Relaxed point defects in TbAs3Te6 (P21/m)

Each is one defect in a periodic cell, named by the atoms that it adds and removes. Nearby atoms may have rearranged, and its site needn't be the most stable one. Unless it was free, the lattice is the bulk crystal's, which may come from another functional.

One interstitial H atom (As18HTb6Te36, charge +1), loosely relaxed in r2SCAN+rVV10:
61
Lattice="0 -12.2166 0 -12.4644 0 0.1452 4.2641 0 -11.8762" pbc="T T T"
Tb -5.825 -7.122 -11.285
Tb -5.944 -3.037 -11.257
Tb -5.999 -11.179 -11.224
Te -3.496 -5.068 -10.953
Te -3.497 -9.185 -10.898
Te -3.518 -1.006 -10.896
Te 3.613 -7.073 -10.638
Te 3.431 -11.205 -10.494
Te 3.493 -3.078 -10.529
As -1.128 -11.202 -10.175
As -1.167 -7.105 -10.134
As -1.145 -3.031 -10.147
Te 0.515 -9.137 -9.45
Te 0.52 -5.084 -9.443
Te 0.53 -1.015 -9.449
Te -6.217 -9.106 -8.75
Te -6.11 -5.066 -8.738
Te -6.178 -1.031 -8.734
As -8.83 -8.747 -8.344
As -8.709 -5.018 -8.105
As -8.761 -1.136 -8.055
Te -2.821 -11.205 -7.123
H -8.959 -10.28 -7.117
Te -2.813 -7.141 -7.128
Te -2.811 -3.063 -7.13
As -5.738 -11.23 -6.389
As -5.725 -7.128 -6.418
As -5.665 -3.07 -6.418
Te -8.58 -7.076 -6.242
Te -8.555 -3.131 -6.196
Te -8.58 -11.567 -5.951
Te 0.357 -9.144 -5.528
Te 0.353 -5.077 -5.526
Te 0.373 -1.027 -5.536
As -2.464 -9.172 -5.305
As -2.453 -5.11 -5.311
As -2.443 -1.021 -5.324
Te -5.412 -9.173 -4.599
Te -5.383 -5.104 -4.597
Te -5.359 -1.033 -4.584
As 0.555 -3.029 -3.655
As 0.588 -11.146 -3.65
As 0.563 -7.101 -3.632
Te -1.997 -11.211 -3.002
Te -2.031 -7.129 -2.991
Te -2.029 -3.056 -2.992
Te -8.681 -7.124 -2.337
Te -8.732 -3.047 -2.302
Te -8.739 -11.178 -2.23
As -7.03 -9.177 -1.581
As -7.027 -5.087 -1.637
As -7.074 -1.013 -1.582
Te -11.663 -9.163 -1.233
Te -11.652 -1.018 -1.207
Te -11.724 -5.137 -1.141
Te -4.673 -11.194 -0.851
Te -4.672 -7.133 -0.808
Te -4.687 -3.008 -0.827
Tb -2.23 -9.208 -0.496
Tb -2.337 -5.065 -0.496
Tb -2.218 -1.018 -0.478

One interstitial H atom (As18HTb6Te36, charge -1), loosely relaxed in r2SCAN+rVV10:
61
Lattice="0 -12.2166 0 -12.4644 0 0.1452 4.2641 0 -11.8762" pbc="T T T"
Tb -5.985 -11.151 -11.197
Tb -5.983 -7.132 -11.211
Tb -6.013 -3.03 -11.243
Te -3.523 -9.163 -11.118
Te -3.594 -5.073 -10.93
Te -3.595 -1.04 -10.936
Te 3.427 -3.073 -10.473
Te 3.412 -11.168 -10.434
Te 3.425 -7.196 -10.44
As -1.285 -11.198 -10.194
As -1.278 -7.127 -10.207
As -1.181 -3.059 -10.137
Te 0.341 -9.171 -9.515
Te 0.447 -5.124 -9.448
Te 0.448 -1.008 -9.446
Te -6.206 -5.082 -8.758
Te -5.613 -9.167 -8.739
Te -6.2 -1.01 -8.746
As -8.737 -9.181 -7.964
As -8.774 -5.121 -8.043
As -8.773 -1.04 -8.039
H 2.217 -9.153 -7.735
Te -2.711 -11.246 -7.124
Te -2.692 -7.067 -7.127
Te -2.764 -3.05 -7.116
As -5.687 -11.139 -6.515
As -5.656 -7.176 -6.519
As -5.711 -3.058 -6.354
Te -8.525 -3.082 -6.162
Te -8.469 -11.22 -6.144
Te -8.456 -7.147 -6.149
Te 0.433 -9.144 -5.484
Te 0.429 -5.045 -5.478
Te 0.418 -1.011 -5.476
As -2.414 -9.164 -5.352
As -2.415 -5.082 -5.3
As -2.426 -1.03 -5.292
Te -5.292 -9.154 -4.683
Te -5.349 -5.103 -4.603
Te -5.359 -1.026 -4.591
As 0.563 -11.17 -3.6
As 0.575 -7.103 -3.607
As 0.585 -3.023 -3.592
Te -2.047 -11.198 -2.986
Te -2.035 -7.135 -2.984
Te -2.011 -3.059 -2.928
Te -8.775 -11.219 -2.278
Te -8.779 -7.112 -2.28
Te -8.755 -3.056 -2.309
As -7.035 -9.177 -1.81
As -7.092 -5.088 -1.606
As -7.079 -1.034 -1.614
Te -11.726 -9.15 -1.171
Te -11.699 -5.099 -1.157
Te -11.708 -0.971 -1.149
Te -4.717 -11.211 -0.851
Te -4.704 -7.122 -0.863
Te -4.688 -3.056 -0.821
Tb -2.289 -9.185 -0.457
Tb -2.261 -5.13 -0.44
Tb -2.266 -1.025 -0.436
